Relaxed structures from a DFT study of these cases:
- an In vacancy near the interface of amorphous HfO2 on amorphous In3GaZn2O8
- an In vacancy with added H near the interface of amorphous HfO2 on amorphous In3GaZn2O8

They can include metastable forms and reference structures, such as a clean host or a free molecule. Learned potentials proposed many of the starting structures, and made any amorphous part.

A periodic cell (Ga10Hf40In29O160Zn20, charge +2, net moment 1 μB), relaxed in r2SCAN:
259
Lattice="11 0 0 0 11 0 0 0 26.6804" pbc="T T T"
In 1.713 9.231 0.242
O 4.343 5.734 0.338
O 5.051 0.016 0.51
Ga 0.824 4.076 0.741
O 3.462 8.254 0.738
O 10.503 5.394 0.936
In 9.623 1.819 0.956
Zn 5.057 1.883 1.06
O 0.396 7.786 1.144
O 6.983 5.29 1.437
Zn 6.886 7.369 1.406
O 7.386 9.645 1.479
O 8.834 7.337 1.585
In 9.573 9.398 1.79
In 1.895 0.95 1.884
O 0.574 2.597 1.921
In 4.864 9.502 1.942
O 0.661 10.235 1.87
O 1.931 5.056 1.976
In 3.642 6.513 2.113
Zn 7.18 0.428 2.206
In 8.865 5.263 2.338
O 3.558 2.155 2.393
Ga 0.708 6.443 2.414
O 9.186 0.413 2.517
O 6.39 2.268 2.52
Zn 5.894 4.115 2.461
O 9.111 3.195 2.78
O 5.383 7.609 2.782
O 3.111 10.419 2.891
Zn 2.99 3.791 3.234
O 2.088 7.329 3.333
O 4.571 5.014 3.495
In 1.491 9.263 3.619
O 5.768 10.705 3.552
O 10.485 5.912 3.688
Zn 4.213 0.855 3.805
O 10.223 9.079 3.885
Zn 7.726 2.356 3.957
In 10.945 3.362 3.972
O 7.865 5.646 4.237
O 0.595 1.283 4.311
In 9.905 0.085 4.56
O 1.822 3.903 4.744
In 5.767 6.575 4.658
In 9.244 7.374 4.707
O 7.985 0.663 5.033
O 7.278 8.069 5.042
In 6.602 9.943 5.329
O 3.482 1.391 5.475
O 9.733 3.649 5.648
O 6.992 3.061 5.658
O 3.81 6.93 5.668
O 1.832 9.485 5.663
Ga 8.058 4.61 5.792
In 2.546 5.275 6.094
In 1.506 1.145 6.197
O 6.259 5.418 6.343
Ga 3.278 8.53 6.369
O 4.688 9.749 6.363
O 10.639 0.002 6.602
O 10.029 7.935 6.577
Zn 5.342 3.598 6.679
Ga 4.241 0.479 6.884
In 7.557 1.447 7.013
Zn 0.44 9.181 7.058
O 0.895 5.495 7.316
O 7.284 10.389 7.285
O 3.727 4.234 7.444
O 8.748 5.362 7.443
O 5.496 1.674 7.473
In 10.498 3.944 7.658
O 2.71 0.385 7.92
O 0.805 2.254 7.922
Ga 9.303 7.06 7.963
O 2.481 8.198 8.04
O 8.998 2.38 8.131
Zn 6.756 5.968 8.089
In 10.284 0.65 8.575
O 4.907 7.321 8.65
Zn 1.522 6.589 8.762
O 7.675 7.522 8.771
O 0.494 9.775 9.024
In 6.937 9.513 9.093
O 6.199 4.454 9.154
Zn 2.111 1.995 9.327
O 10.582 7.118 9.389
In 2.692 9.828 9.399
Zn 5.358 1.237 9.465
In 4.134 4.431 9.513
O 4.853 10.326 9.62
O 8.915 10.13 9.709
O 7.195 1.433 9.78
O 9.977 4.306 9.797
O 3.944 2.409 9.898
In 7.931 3.476 9.855
O 4.716 7.264 9.857
O 2.596 5.711 10.094
Ga 10.271 8.926 10.215
O 10.403 1.194 10.555
O 2.36 0.441 10.824
Ga 9.806 5.956 10.802
O 1.652 2.953 11.109
O 6.5 9.053 11.12
In 8.421 0.664 11.257
O 8.035 5.367 11.28
O 9.207 7.77 11.382
O 3.136 9.249 11.512
In 10.628 3.056 11.65
Ga 4.964 10.01 11.613
In 7.145 7.184 11.661
O 8.529 2.754 11.822
Zn 0.734 0.36 11.852
O 0.102 9.495 11.887
In 3.622 1.983 12.001
O 4.035 4.116 12.029
In 2.067 4.906 11.974
O 10.939 5.327 12.13
O 5.41 0.812 12.201
O 5.336 6.803 12.624
In 1.609 8.377 12.863
Zn 8.089 4.241 12.991
O 8.136 10.628 13.002
O 10.817 1.452 13.155
Ga 4.954 5.138 13.235
In 9.342 8.889 13.214
O 2.255 6.47 13.435
O 2.633 1.012 13.573
O 5.127 9.786 13.608
O 6.371 4.094 13.729
O 1.219 3.885 13.838
O 10.819 7.63 13.938
O 7.743 7.67 13.872
Zn 5.827 8.014 14.1
Hf 6.338 0.375 14.217
O 9.325 4.664 14.374
Hf 0.146 5.664 14.374
Zn 3.396 10.422 14.434
Hf 1.198 2.055 14.679
Zn 9.79 0.728 14.759
O 2.356 8.767 14.771
O 5.243 1.917 15.041
O 4.324 5.281 14.993
O 0.475 10.88 15.337
O 8.048 0.429 15.376
Zn 8.328 6.744 15.496
Hf 3.149 6.941 15.452
O 10.449 2.426 15.663
Hf 5.865 3.905 15.729
O 4.916 7.931 15.751
O 1.546 5.796 15.949
O 5.772 10.706 16.093
O 2.472 2.436 16.199
O 10.061 6.016 16.221
O 7.544 2.828 16.322
O 7.003 5.472 16.309
O 3.07 10.792 16.338
Hf 9.302 3.931 16.398
Hf 1.354 9.734 16.697
Hf 4.349 1.25 16.834
O 7.676 7.976 16.972
Hf 5.832 8.955 17.241
Hf 7.82 0.969 17.322
O 4.719 3.398 17.296
O 2.506 7.815 17.325
O 10.818 8.31 17.385
O 0.115 4.12 17.599
O 9.497 10.709 17.637
Hf 0.647 6.435 17.709
Hf 1.994 3.335 17.908
O 8.64 4.673 18.179
O 5.96 1.281 18.269
O 9.229 2.088 18.272
Hf 7.093 6.033 18.31
Hf 9.048 8.829 18.32
O 5.335 7.398 18.445
O 4.501 9.911 18.534
O 7.237 10.049 18.505
O 1.285 10.68 18.48
O 3.366 1.912 18.656
O 2.186 5.168 18.751
O 0.887 2.142 19.118
Hf 10.479 0.57 19.246
O 6 4.818 19.298
Hf 5.247 3.013 19.426
Hf 10.038 3.689 19.442
Hf 3.612 8.153 19.39
O 10.673 5.878 19.511
O 8.345 7.205 19.458
O 1.483 7.715 19.745
O 10.012 9.499 19.986
Hf 5.91 10.717 20.047
Hf 2.505 0.681 20.075
O 6.827 2.426 20.483
O 4.517 1.046 20.709
O 9.819 1.952 20.717
O 8.688 4.519 20.714
Hf 1.523 5.779 20.665
O 3.626 6.588 20.67
O 2.719 9.709 20.73
O 5.094 9.056 20.92
O 0.642 0.19 21.005
O 0.473 3.999 21.042
O 4.307 3.701 21.129
Hf 9.282 6.361 21.139
Hf 0.702 9.079 21.196
O 7.348 10.675 21.383
O 2.3 1.938 21.698
O 0.092 6.982 21.888
Hf 7.485 3.471 21.983
Hf 0.318 2.147 22.081
O 8.014 7.622 22.082
Hf 4.402 5.494 22.224
O 6.415 5.196 22.385
O 2.258 5.634 22.55
Hf 4.145 2.155 22.642
Hf 3.903 9.133 22.593
Hf 8.2 9.532 22.668
O 1.957 8.561 22.823
O 10.213 9.407 22.794
O 4.191 0.035 23.107
O 8.864 5.378 23.077
O 6.185 2.354 23.245
O 8.883 2.617 23.281
O 4.801 7.367 23.281
O 4.031 4.051 23.623
O 0.597 0.672 23.718
O 0.427 3.255 23.815
Hf 7.258 6.584 23.8
Hf 1.341 6.864 23.833
O 7.272 8.643 24.272
O 8.606 10.921 24.265
O 3.203 1.838 24.55
Hf 9.712 4.212 24.545
Hf 7.513 1.71 24.682
Hf 10.5 10.255 24.689
O 6.128 0.185 24.92
O 10.93 5.903 24.924
O 3.735 9.196 24.86
O 5.754 5.79 24.999
O 2.794 6.299 25.064
Hf 4.121 0.121 25.246
O 0.567 8.498 25.24
Hf 1.162 1.905 25.253
O 8.044 3.504 25.505
O 8.402 6.255 25.498
Hf 3.854 4.309 25.596
Hf 4.48 7.373 25.585
Hf 7.272 9.883 26.067
O 10.832 0.582 26.196
O 10.595 3.133 26.206
O 9.281 9.152 26.23
O 5.299 3.141 26.332
O 2.175 3.489 26.303
Zn 6.755 4.684 26.305
Hf 10.021 7.111 26.363
O 2.371 0.292 26.485
O 6.023 8.29 26.565
O 7.911 0.955 26.664

A periodic cell (Ga10Hf40In29O160Zn20, charge +3), relaxed in r2SCAN:
259
Lattice="11 0 0 0 11 0 0 0 26.6804" pbc="T T T"
O 7.892 0.936 0.023
In 1.706 9.237 0.246
O 4.346 5.734 0.331
O 5.051 0.025 0.521
Ga 0.826 4.085 0.742
O 3.458 8.257 0.727
O 10.492 5.398 0.926
In 9.626 1.827 0.966
Zn 5.035 1.901 1.059
O 0.371 7.799 1.147
O 6.987 5.317 1.437
Zn 6.896 7.402 1.436
O 7.393 9.619 1.482
O 8.829 7.341 1.592
In 9.606 9.39 1.789
In 1.889 0.959 1.915
O 0.57 2.608 1.924
In 4.827 9.509 1.947
O 0.673 10.238 1.881
O 1.927 5.067 1.971
Zn 7.169 0.441 2.132
In 3.643 6.512 2.105
O 3.558 2.167 2.393
In 8.868 5.256 2.351
Ga 0.71 6.455 2.417
O 9.166 0.396 2.501
O 6.396 2.275 2.518
Zn 5.907 4.127 2.457
O 9.105 3.186 2.786
O 5.379 7.621 2.771
O 3.111 10.431 2.916
Zn 2.997 3.802 3.244
O 2.095 7.345 3.311
O 4.579 5.024 3.481
O 5.79 10.723 3.504
In 1.494 9.268 3.647
O 10.48 5.925 3.68
Zn 4.237 0.872 3.806
O 10.225 9.083 3.888
Zn 7.709 2.364 3.981
In 10.957 3.358 3.981
O 7.862 5.641 4.244
O 0.605 1.268 4.292
In 9.895 0.091 4.558
O 1.83 3.926 4.746
In 5.758 6.584 4.657
In 9.24 7.379 4.713
O 7.977 0.676 5.037
O 7.272 8.079 5.006
In 6.608 9.955 5.314
O 3.49 1.402 5.461
O 9.745 3.66 5.642
O 7.011 3.071 5.704
O 3.815 6.94 5.672
O 1.826 9.455 5.687
Ga 8.069 4.624 5.816
In 2.583 5.266 6.118
In 1.517 1.112 6.191
O 6.256 5.431 6.344
O 4.695 9.761 6.308
Ga 3.297 8.537 6.407
O 10.628 0.001 6.585
O 10.011 7.924 6.583
Zn 5.407 3.62 6.796
Ga 4.245 0.48 6.874
In 7.566 1.429 7.049
Zn 0.416 9.183 7.057
O 0.931 5.488 7.336
O 7.267 10.377 7.284
O 8.753 5.351 7.45
O 5.497 1.677 7.469
O 3.771 4.283 7.497
In 10.515 3.946 7.655
O 2.712 0.329 7.875
O 0.817 2.252 7.89
Ga 9.265 7.053 7.966
O 9.027 2.376 8.125
Zn 6.62 6.04 8.112
O 2.542 8.209 8.088
In 10.311 0.648 8.571
Zn 1.502 6.656 8.735
O 7.643 7.527 8.77
O 4.899 7.227 8.932
O 6.229 4.383 9.045
O 0.482 9.758 9.003
In 6.892 9.505 9.104
Zn 2.104 1.968 9.308
O 10.564 7.122 9.376
Zn 5.367 1.23 9.477
In 2.697 9.849 9.482
In 4.189 4.43 9.582
O 4.864 10.336 9.632
O 8.897 10.129 9.703
O 7.205 1.448 9.757
In 7.958 3.487 9.825
O 9.994 4.32 9.792
O 3.956 2.418 9.857
O 4.499 6.796 10.045
O 2.618 5.809 10.091
Ga 10.26 8.934 10.207
O 10.393 1.204 10.547
O 2.289 0.542 10.701
Ga 9.812 5.964 10.804
O 1.654 3.102 11.07
O 6.494 9.043 11.139
In 8.418 0.666 11.238
O 8.031 5.367 11.265
O 9.213 7.772 11.381
O 3.186 9.118 11.524
In 10.643 3.072 11.612
Ga 4.928 9.95 11.624
In 7.158 7.189 11.663
Zn 0.758 0.366 11.811
O 8.542 2.763 11.806
In 3.565 1.934 11.915
O 0.109 9.502 11.878
O 4.056 4.125 11.982
In 2.08 4.931 12.02
O 10.941 5.36 12.146
O 5.376 0.785 12.202
O 5.369 6.78 12.648
In 1.655 8.387 12.833
Zn 8.099 4.237 12.977
O 8.164 10.653 13.007
O 10.834 1.461 13.129
Ga 4.975 5.108 13.224
In 9.365 8.896 13.204
O 2.618 1.004 13.547
O 2.261 6.474 13.461
O 5.136 9.781 13.64
O 6.388 4.069 13.74
O 1.215 3.896 13.864
O 10.839 7.646 13.948
O 7.76 7.687 13.876
Zn 5.841 8.009 14.106
Hf 6.328 0.383 14.193
O 9.315 4.678 14.382
Hf 0.144 5.681 14.375
Zn 3.392 10.419 14.416
Zn 9.767 0.735 14.689
Hf 1.204 2.049 14.661
O 2.345 8.77 14.785
O 4.325 5.268 14.98
O 5.239 1.92 15.053
O 0.463 10.912 15.341
O 8.04 0.461 15.365
Hf 3.151 6.937 15.446
Zn 8.328 6.746 15.485
O 10.419 2.429 15.628
Hf 5.854 3.906 15.732
O 4.919 7.92 15.756
O 1.542 5.809 15.959
O 5.793 10.719 16.109
O 2.462 2.424 16.195
O 10.047 6.016 16.244
O 7.007 5.471 16.31
O 3.077 10.79 16.326
O 7.534 2.842 16.351
Hf 9.295 3.932 16.392
Hf 1.351 9.742 16.673
Hf 4.35 1.245 16.83
O 7.668 7.975 16.975
Hf 5.826 8.964 17.232
Hf 7.81 0.963 17.31
O 4.7 3.402 17.305
O 2.518 7.812 17.342
O 10.823 8.32 17.378
O 0.114 4.105 17.588
O 9.49 10.713 17.635
Hf 0.655 6.449 17.712
Hf 2 3.333 17.9
O 8.642 4.68 18.196
O 5.956 1.279 18.278
O 9.233 2.093 18.264
Hf 7.077 6.067 18.293
Hf 9.049 8.832 18.312
O 5.342 7.392 18.451
O 4.496 9.903 18.534
O 7.235 10.043 18.508
O 1.287 10.681 18.471
O 3.363 1.905 18.655
O 2.18 5.165 18.752
O 0.888 2.142 19.116
Hf 10.481 0.565 19.241
O 6.031 4.798 19.279
Hf 5.233 2.997 19.422
Hf 10.061 3.677 19.444
Hf 3.593 8.146 19.369
O 10.671 5.865 19.507
O 8.35 7.203 19.452
O 1.468 7.707 19.741
O 10.011 9.499 19.982
Hf 5.912 10.703 20.045
Hf 2.508 0.67 20.067
O 6.83 2.446 20.485
O 4.529 1.051 20.705
O 9.828 1.943 20.719
O 8.703 4.502 20.716
Hf 1.523 5.772 20.664
O 3.62 6.586 20.661
O 2.722 9.696 20.72
O 5.103 9.056 20.928
O 0.649 0.182 21.002
O 0.482 3.989 21.043
O 4.303 3.706 21.12
Hf 9.279 6.355 21.13
Hf 0.699 9.075 21.193
O 7.356 10.69 21.379
O 2.307 1.929 21.693
O 0.085 6.976 21.887
Hf 7.491 3.484 21.996
Hf 0.329 2.136 22.081
O 8.022 7.623 22.08
Hf 4.394 5.497 22.219
O 6.409 5.203 22.372
O 2.257 5.633 22.55
Hf 4.144 2.154 22.639
Hf 3.903 9.134 22.589
Hf 8.2 9.537 22.661
O 1.955 8.559 22.818
O 10.21 9.414 22.794
O 4.187 0.037 23.106
O 8.847 5.359 23.074
O 6.187 2.357 23.249
O 8.871 2.613 23.299
O 4.802 7.365 23.28
O 4.031 4.049 23.617
O 0.601 0.668 23.725
O 0.423 3.247 23.815
Hf 7.25 6.585 23.788
Hf 1.34 6.865 23.829
O 7.261 8.646 24.261
O 8.595 10.919 24.281
Hf 9.713 4.2 24.548
O 3.205 1.841 24.552
Hf 7.498 1.717 24.694
Hf 10.498 10.254 24.69
O 6.123 0.185 24.925
O 10.924 5.901 24.913
O 3.739 9.197 24.857
O 5.753 5.787 24.993
O 2.797 6.299 25.06
Hf 4.115 0.121 25.248
O 0.566 8.495 25.24
Hf 1.164 1.902 25.262
O 8.052 3.493 25.536
O 8.394 6.258 25.488
Hf 3.856 4.306 25.59
Hf 4.478 7.373 25.58
Hf 7.275 9.869 26.041
O 10.824 0.579 26.203
O 10.6 3.13 26.209
O 9.278 9.145 26.227
O 5.311 3.143 26.323
O 2.175 3.494 26.301
Zn 6.764 4.704 26.304
Hf 10.02 7.104 26.351
O 2.37 0.297 26.494
O 6.034 8.288 26.565

A periodic cell (Ga10Hf40In29O160Zn20, net moment 1 μB), relaxed in r2SCAN:
259
Lattice="11 0 0 0 11 0 0 0 26.6804" pbc="T T T"
In 1.721 9.226 0.245
O 4.352 5.728 0.329
O 5.065 0.009 0.497
Ga 0.828 4.072 0.742
O 3.473 8.247 0.722
O 10.502 5.387 0.926
In 9.62 1.816 0.969
Zn 5.095 1.874 1.074
O 0.401 7.778 1.132
O 6.997 5.277 1.438
Zn 6.892 7.355 1.409
O 7.392 9.656 1.48
O 8.838 7.333 1.562
In 9.581 9.39 1.796
In 1.905 0.945 1.89
O 0.585 2.589 1.915
In 4.88 9.497 1.934
O 0.672 10.226 1.861
O 1.94 5.056 1.961
In 3.656 6.504 2.109
Zn 7.204 0.412 2.289
O 3.575 2.153 2.384
In 8.881 5.26 2.35
Ga 0.723 6.443 2.411
O 9.204 0.402 2.524
O 6.419 2.264 2.539
Zn 5.93 4.111 2.501
O 9.124 3.186 2.775
O 5.393 7.604 2.77
O 3.124 10.412 2.862
Zn 3.015 3.786 3.244
O 2.104 7.339 3.3
O 4.584 5.02 3.482
In 1.504 9.266 3.625
O 5.769 10.693 3.552
O 10.493 5.931 3.677
Zn 4.214 0.843 3.811
O 10.23 9.07 3.874
Zn 7.747 2.384 4.01
In 10.968 3.329 3.983
O 7.874 5.635 4.23
O 0.607 1.255 4.307
In 9.907 0.064 4.591
O 1.83 3.943 4.721
In 5.764 6.59 4.676
In 9.262 7.369 4.729
O 7.985 0.664 5.038
O 7.298 8.085 4.976
In 6.607 9.941 5.342
O 3.471 1.366 5.459
O 9.744 3.64 5.626
O 3.799 6.95 5.646
O 1.854 9.491 5.642
O 7.011 3.072 5.709
Ga 8.068 4.621 5.809
In 2.554 5.283 6.117
In 1.51 1.067 6.214
O 6.3 5.474 6.348
Ga 3.287 8.531 6.414
O 4.704 9.733 6.351
O 10.06 7.937 6.576
O 10.64 10.956 6.602
Ga 4.231 0.46 6.883
Zn 5.424 3.645 6.884
In 7.535 1.428 7.062
Zn 0.51 9.144 7.114
O 0.891 5.506 7.321
O 7.274 10.363 7.287
O 8.802 5.358 7.419
O 5.476 1.654 7.464
O 3.75 4.331 7.479
In 10.517 3.929 7.654
O 2.697 0.3 7.868
O 0.807 2.237 7.9
Ga 9.352 7.045 7.965
O 2.371 8.256 8.02
O 9.022 2.358 8.111
Zn 6.762 5.983 8.123
In 10.283 0.623 8.58
Zn 1.519 6.609 8.782
O 7.749 7.505 8.791
O 6.241 4.276 8.93
O 5.06 7.715 8.854
In 6.792 9.46 9.066
O 0.438 9.784 9.055
Zn 2.082 2.04 9.346
O 10.584 7.117 9.416
Zn 5.301 1.316 9.485
In 4.167 4.608 9.546
In 2.66 9.857 9.503
O 4.813 10.412 9.648
O 7.162 1.446 9.738
O 5.301 6.73 9.722
O 8.836 10.114 9.689
In 7.952 3.454 9.831
O 9.976 4.311 9.794
O 3.926 2.553 9.854
O 2.561 5.804 10.14
Ga 10.194 8.922 10.213
O 10.322 1.203 10.549
O 2.271 0.565 10.693
Ga 9.771 5.955 10.815
In 8.347 0.635 11.219
O 1.605 3.071 11.15
O 7.974 5.336 11.219
O 6.495 9.135 11.158
In 6.984 7.155 11.322
O 9.107 7.742 11.361
O 3.174 9.113 11.534
In 10.601 3.05 11.644
Ga 4.894 9.998 11.621
Zn 0.713 0.349 11.764
O 8.501 2.751 11.831
In 3.518 1.977 11.91
O 0.046 9.481 11.877
O 4.027 4.145 12.027
In 2.047 4.952 11.978
O 5.346 0.821 12.218
O 10.883 5.346 12.166
O 5.415 6.779 12.646
In 1.631 8.391 12.826
Zn 8.072 4.275 12.966
O 8.128 10.672 13.014
O 10.841 1.436 13.137
Ga 4.965 5.13 13.233
In 9.288 8.85 13.172
O 2.247 6.478 13.471
O 2.629 1.038 13.581
O 5.12 9.799 13.647
O 6.372 4.073 13.751
O 1.193 3.918 13.892
O 10.827 7.645 13.923
O 7.77 7.745 14.014
Zn 5.875 8.023 14.066
Hf 6.324 0.38 14.188
O 9.28 4.706 14.391
Hf 0.132 5.691 14.374
Zn 3.372 10.437 14.409
Zn 9.768 0.727 14.685
Hf 1.181 2.073 14.658
O 2.328 8.781 14.787
O 4.327 5.284 14.999
O 5.239 1.919 15.068
O 8.044 0.446 15.372
Hf 3.151 6.946 15.433
O 0.456 10.905 15.366
Zn 8.341 6.738 15.519
O 10.41 2.428 15.64
Hf 5.853 3.906 15.732
O 4.92 7.938 15.733
O 1.551 5.817 15.968
O 5.802 10.724 16.127
O 2.456 2.416 16.207
O 10.068 6.017 16.249
O 6.995 5.466 16.331
O 3.081 10.781 16.341
O 7.531 2.834 16.351
Hf 9.292 3.929 16.383
Hf 1.35 9.744 16.667
Hf 4.349 1.243 16.83
O 7.66 7.952 17.029
Hf 5.827 8.947 17.224
Hf 7.808 0.956 17.304
O 4.695 3.404 17.31
O 2.525 7.813 17.353
O 10.82 8.312 17.395
O 0.116 4.105 17.599
O 9.489 10.696 17.642
Hf 0.65 6.439 17.708
Hf 1.998 3.328 17.902
O 8.639 4.664 18.189
O 5.954 1.283 18.283
O 9.228 2.07 18.28
Hf 7.095 6.03 18.315
Hf 9.044 8.824 18.326
O 5.323 7.392 18.447
O 4.5 9.903 18.543
O 7.236 10.045 18.517
O 1.285 10.676 18.483
O 3.362 1.909 18.665
O 2.185 5.162 18.763
O 0.886 2.138 19.124
Hf 10.478 0.562 19.237
O 5.994 4.818 19.31
Hf 5.24 3.011 19.419
Hf 10.037 3.675 19.43
Hf 3.595 8.144 19.352
O 10.674 5.864 19.519
O 8.351 7.195 19.477
O 1.466 7.707 19.752
O 10.005 9.494 19.999
Hf 5.916 10.717 20.042
Hf 2.502 0.67 20.067
O 6.819 2.428 20.491
O 4.516 1.043 20.713
O 9.819 1.94 20.721
O 8.696 4.506 20.72
Hf 1.52 5.77 20.662
O 3.619 6.598 20.672
O 2.723 9.697 20.726
O 5.114 9.063 20.934
O 0.644 0.182 21.008
O 0.471 3.991 21.05
O 4.295 3.699 21.127
Hf 9.287 6.348 21.137
Hf 0.702 9.074 21.194
O 7.354 10.681 21.388
O 2.3 1.93 21.698
O 0.091 6.975 21.899
Hf 7.484 3.47 21.983
Hf 0.318 2.142 22.075
O 8.023 7.616 22.088
Hf 4.4 5.494 22.211
O 6.413 5.197 22.38
Hf 4.144 2.151 22.634
O 2.26 5.628 22.55
Hf 3.91 9.129 22.578
Hf 8.203 9.529 22.666
O 1.96 8.557 22.821
O 10.217 9.402 22.799
O 4.187 0.031 23.104
O 8.86 5.369 23.08
O 6.183 2.354 23.247
O 8.885 2.612 23.282
O 4.804 7.361 23.28
O 4.035 4.052 23.62
O 0.6 0.667 23.721
O 0.426 3.247 23.815
Hf 7.26 6.583 23.798
Hf 1.343 6.863 23.828
O 7.271 8.644 24.271
O 8.61 10.919 24.259
O 3.205 1.838 24.545
Hf 9.715 4.207 24.545
Hf 7.517 1.709 24.678
Hf 10.501 10.251 24.691
O 6.132 0.183 24.91
O 10.932 5.9 24.919
O 3.746 9.195 24.856
O 5.761 5.785 24.998
O 2.799 6.299 25.061
Hf 4.125 0.12 25.24
O 0.572 8.497 25.238
Hf 1.163 1.9 25.255
O 8.042 3.507 25.499
O 8.404 6.257 25.491
Hf 3.861 4.302 25.592
Hf 4.486 7.371 25.58
Hf 7.273 9.892 26.075
O 10.834 0.578 26.198
O 10.594 3.125 26.206
O 9.282 9.153 26.226
O 5.301 3.127 26.327
O 2.174 3.491 26.292
Zn 6.752 4.677 26.311
Hf 10.022 7.109 26.362
O 2.377 0.29 26.479
O 7.922 0.958 26.648
O 6.033 8.285 26.567
